Relaxed structures: Hg0.25Mg0.75S0.875Te0.125/Al0.875Ga0.125P0.375Sb0.625 on InP(110)

Each layer is strained to the substrate's lattice, and an alloy is one quasirandom cell.

Bulk Al0.875Ga0.125P0.375Sb0.625, strained in its (110) plane (14 Al, 2 Ga, 6 P and 10 Sb atoms), relaxed in r2SCAN+rVV10:
32
Lattice="8.3226 0 0 0 11.77 0 0 0 8.3368" pbc="T T T"
Al 0.027 0.299 1.05
P 2.014 4.308 1.086
Sb 6.276 4.346 1.087
Al 3.982 5.673 1.052
Sb 2.03 10.391 1.106
Sb 6.299 10.384 1.102
Al 4.145 0.141 1.23
Al 0.15 5.826 1.196
P 0.037 1.565 3.131
P 4.108 1.574 3.132
Al 6.241 2.718 3.132
Al 2.053 2.942 3.131
P 0.063 7.251 3.124
Sb 4.131 7.286 3.127
Al 1.915 8.729 3.123
Al 6.437 8.67 3.125
Ga 4.145 0.133 5.037
Al 0.151 5.831 5.052
Sb 2.041 10.386 5.15
Ga 0.034 0.266 5.2
P 2.013 4.315 5.163
Sb 6.277 4.357 5.161
Al 3.981 5.676 5.201
Sb 6.295 10.387 5.154
Sb 4.129 1.541 7.288
P 0.072 1.557 7.288
Al 6.425 2.856 7.286
Al 1.933 3.073 7.287
Sb 0.043 7.275 7.292
Sb 4.109 7.269 7.295
Al 6.239 8.841 7.298
Al 2.078 8.914 7.3

A superlattice of the two layers (28 Al, 4 Ga, 8 Hg, 24 Mg, 12 P, 28 S, 20 Sb and 4 Te atoms), relaxed in r2SCAN:
128
Lattice="8.3226 0 0 0 11.77 0 0 0 32.8342" pbc="T T T"
Hg 0.072 0.292 0.688
Hg 0.001 5.729 0.771
S 2.064 4.064 0.94
Hg 4.17 5.777 0.933
S 6.269 4.053 1.015
S 6.229 10.261 1.049
S 2.102 10.275 1.084
Mg 4.152 11.632 1.067
Mg 6.255 2.468 2.886
Mg 2.082 2.704 3.048
S 4.124 1.234 3.101
S 0.057 1.26 3.112
Te 0.02 7.259 3.129
Mg 2.231 8.82 3.081
Mg 6.087 8.796 3.091
S 4.138 7.322 3.155
Te 6.212 4.317 4.904
S 2.129 4.183 5.091
Mg 3.951 5.86 5.099
S 2.108 10.174 5.116
S 6.215 10.2 5.114
Mg 0.017 11.507 5.058
Mg 4.146 11.571 5.123
Mg 0.212 5.681 5.337
S 0.106 1.216 7.03
Hg 6.215 2.548 6.977
S 4.036 1.186 7.126
Mg 2.099 2.697 7.078
S 0.023 7.291 7.146
S 4.132 7.286 7.083
Mg 6.24 8.639 7.062
Mg 2.077 8.671 7.09
S 2.108 4.063 9.126
S 6.214 4.085 9.087
Hg 4.171 5.661 9.11
S 2.194 10.118 9.059
S 6.141 10.126 9.061
Hg 0.025 11.508 9.148
Mg 4.144 11.582 9.119
Hg 8.307 5.574 9.18
Mg 6.234 2.469 10.915
Mg 6.064 8.834 11.13
Mg 2.272 8.863 11.106
S 4.127 1.201 11.163
S 0.037 1.263 11.246
Mg 2.099 2.679 11.17
S 4.142 7.309 11.181
Te 0.034 7.328 11.308
Te 6.198 4.259 12.944
Mg 3.956 5.797 13.097
S 2.115 10.235 13.126
S 2.122 4.167 13.19
S 6.215 10.212 13.165
Mg 0.008 11.574 13.253
Mg 4.164 11.632 13.266
Mg 0.178 5.603 13.439
Mg 2.076 8.714 15.048
S 4.079 7.207 15.144
Mg 6.225 8.63 15.08
S 0.126 1.339 15.242
S 4.064 1.327 15.281
Mg 2.099 2.859 15.292
Hg 6.256 2.854 15.338
S 0.058 7.226 15.316
Al 3.953 5.923 17.107
Sb 2.057 10.431 17.182
Sb 6.273 10.458 17.173
Al 4.136 0.225 17.32
Al 0.032 0.282 17.305
P 2.038 4.521 17.273
Sb 6.238 4.616 17.344
Al 0.173 6.012 17.308
P 4.103 1.732 19.196
P 0.06 7.434 19.235
Sb 4.134 7.473 19.233
P 0.042 1.739 19.257
Al 6.232 2.883 19.303
Al 2.065 3.149 19.281
Al 1.921 8.914 19.283
Al 6.432 8.863 19.261
Ga 4.142 0.301 21.121
Al 0.148 5.999 21.157
Ga 0.027 0.454 21.331
P 2.013 4.486 21.321
Sb 6.281 4.512 21.344
Al 3.987 5.835 21.296
Sb 2.032 10.566 21.315
Sb 6.294 10.564 21.302
P 0.071 1.729 23.425
Sb 4.128 1.698 23.39
Al 1.938 3.238 23.428
Sb 4.11 7.444 23.394
Sb 0.043 7.455 23.393
Al 6.237 9.019 23.449
Al 6.419 3.018 23.469
Al 2.08 9.094 23.472
Al 0.026 0.463 25.499
P 2.018 4.485 25.548
Al 3.98 5.852 25.495
Sb 6.271 4.524 25.6
Al 0.152 5.998 25.62
Sb 6.299 10.545 25.611
Sb 2.029 10.553 25.64
Al 4.146 0.308 25.67
P 0.065 7.41 27.547
P 4.109 1.749 27.563
P 0.036 1.751 27.553
Al 2.061 3.125 27.59
Sb 4.125 7.456 27.58
Al 6.439 8.818 27.635
Al 6.236 2.907 27.656
Al 1.909 8.895 27.673
Ga 4.145 0.289 29.436
Al 0.148 6.005 29.464
Ga 0.014 0.411 29.553
P 2.02 4.491 29.638
Sb 6.276 4.532 29.731
Al 3.986 5.855 29.653
Sb 2.041 10.536 29.738
Sb 6.281 10.538 29.672
P 0.01 1.759 31.547
Sb 0.018 7.543 31.62
Sb 4.131 1.558 31.713
Al 1.992 3.101 31.678
Sb 4.14 7.515 31.721
Al 6.324 2.996 31.854
Al 6.237 9.096 31.919
Al 2.081 9.108 31.98
